Relaxed surfaces of V2N8Sr3Ti2Na (P4mm)

Miller indices refer to the conventional cell with roughly a = 3.8 Å, c = 15.3 Å. A slab's termination, or an adsorbate's site, needn't be the most stable one. Unless it was free, the lattice is the bulk crystal's, which may come from another functional.

A (001) slab (16 N, 2 Na, 6 Sr, 4 Ti and 4 V atoms, net moment 0.1 μB), relaxed in r2SCAN with the first 10 atoms held:
32
Lattice="3.8331 0 0 0 7.6248 0 0 0 28.318" pbc="T T F"
N 0 0 12.615
N 0 3.812 12.615
Sr 1.917 1.906 12.738
Sr 1.917 5.719 12.738
Sr 0 0 15.314
N 1.917 1.906 15.32
Sr 0 3.812 15.314
N 1.917 5.719 15.32
Ti 1.917 1.906 17.176
Ti 1.917 5.719 17.176
Na 0 0 7.714
Na 0 3.812 7.714
N 1.917 1.906 8.007
N 1.917 5.719 8.007
V 1.917 1.906 9.633
V 1.917 5.719 9.633
N 1.917 0 10.379
N 0 1.906 10.368
N 1.917 3.812 10.379
N 0 5.719 10.368
V 0 0 10.884
V 0 3.812 10.884
N 1.917 0 17.845
N 0 1.906 17.817
N 1.917 3.812 17.845
N 0 5.719 17.817
Ti 0 0 18.536
Ti 0 3.812 18.536
N 0 0 20.353
N 0 3.812 20.353
Sr 1.917 1.906 20.584
Sr 1.917 5.719 20.584
